Relaxed structures: Ge0.875Sn0.125/Si0.46875Ge0.53125 on Si0.5Ge0.5(001)

Each layer is strained to the substrate's lattice, and an alloy is one quasirandom cell.

A superlattice of the two layers (Ge71Si20Sn5), relaxed in r2SCAN:
96
Lattice="7.8362 0 0 0 7.8362 0 0 0 34.4241" pbc="T T T"
Ge 3.951 3.914 0.757
Ge 7.806 3.943 0.767
Ge 0 7.804 0.789
Ge 3.927 7.834 0.777
Ge 1.956 3.941 2.145
Ge 5.884 3.932 2.248
Ge 1.959 7.81 2.215
Ge 5.887 7.812 2.239
Ge 1.885 1.989 3.547
Ge 5.961 1.951 3.648
Ge 1.982 5.84 3.661
Ge 5.862 5.874 3.724
Ge 0.055 1.981 5.111
Sn 3.874 1.975 5.137
Ge 0.031 5.852 5.105
Ge 3.895 5.841 5.181
Ge 0.108 7.825 6.503
Ge 0.032 3.929 6.6
Ge 3.79 7.754 6.639
Ge 3.905 3.975 6.738
Sn 5.908 0.051 8.046
Ge 5.927 3.901 8.068
Ge 1.906 7.793 8.138
Ge 1.927 3.951 8.152
Ge 1.88 1.952 9.535
Ge 5.979 2.059 9.61
Ge 1.935 5.876 9.664
Sn 5.872 5.812 9.76
Ge 0.033 1.981 11.116
Sn 3.908 1.977 11.122
Ge 0.105 5.865 11.222
Ge 3.791 5.861 11.248
Ge 0.02 0.01 12.588
Ge 0.053 3.915 12.624
Ge 3.863 3.973 12.744
Ge 3.898 7.781 12.707
Ge 5.914 3.954 14.056
Ge 1.918 7.831 14.108
Ge 5.915 7.803 14.069
Ge 1.916 3.929 14.172
Ge 5.963 1.967 15.448
Ge 1.866 1.942 15.53
Ge 1.93 5.9 15.604
Ge 5.906 5.871 15.565
Sn 3.937 1.956 17.013
Ge 7.811 1.957 17.016
Ge 3.931 5.883 17.008
Ge 7.822 5.883 17.057
Ge 7.792 0.01 18.489
Ge 0.011 3.912 18.481
Ge 3.9 4.007 18.536
Ge 3.961 7.75 18.545
Si 5.884 0.005 19.936
Si 1.948 3.937 19.89
Ge 5.883 3.914 19.937
Ge 1.949 7.818 19.9
Si 5.85 1.931 21.291
Ge 1.987 1.992 21.278
Ge 1.957 5.843 21.328
Ge 5.878 5.909 21.344
Si 3.941 1.959 22.671
Ge 7.812 1.958 22.682
Si 3.915 5.876 22.712
Ge 0.003 5.876 22.775
Si 3.892 0.012 24.025
Si 3.95 3.905 24.025
Si 0.026 0.024 24.1
Si 7.807 3.893 24.101
Si 1.979 0.035 25.416
Ge 5.858 0.03 25.421
Ge 1.979 3.883 25.416
Si 5.858 3.886 25.419
Si 1.993 1.931 26.804
Si 5.845 1.987 26.806
Ge 5.846 5.844 26.804
Ge 1.991 5.908 26.803
Ge 0.002 1.96 28.156
Si 3.917 1.96 28.155
Si 3.921 5.876 28.207
Ge 7.834 5.876 28.213
Ge 3.953 0.017 29.556
Ge 7.802 0.017 29.625
Ge 0.032 3.901 29.63
Ge 3.888 3.901 29.562
Ge 1.982 0.009 30.99
Si 5.853 0.036 31.007
Si 1.983 3.904 31.003
Ge 5.855 3.879 31.007
Si 5.845 1.928 32.404
Ge 1.995 1.98 32.42
Ge 2.007 5.85 32.389
Ge 5.832 5.906 32.369
Ge 7.803 1.95 33.794
Si 3.953 1.951 33.803
Si 3.932 5.879 33.811
Ge 7.827 5.879 33.751
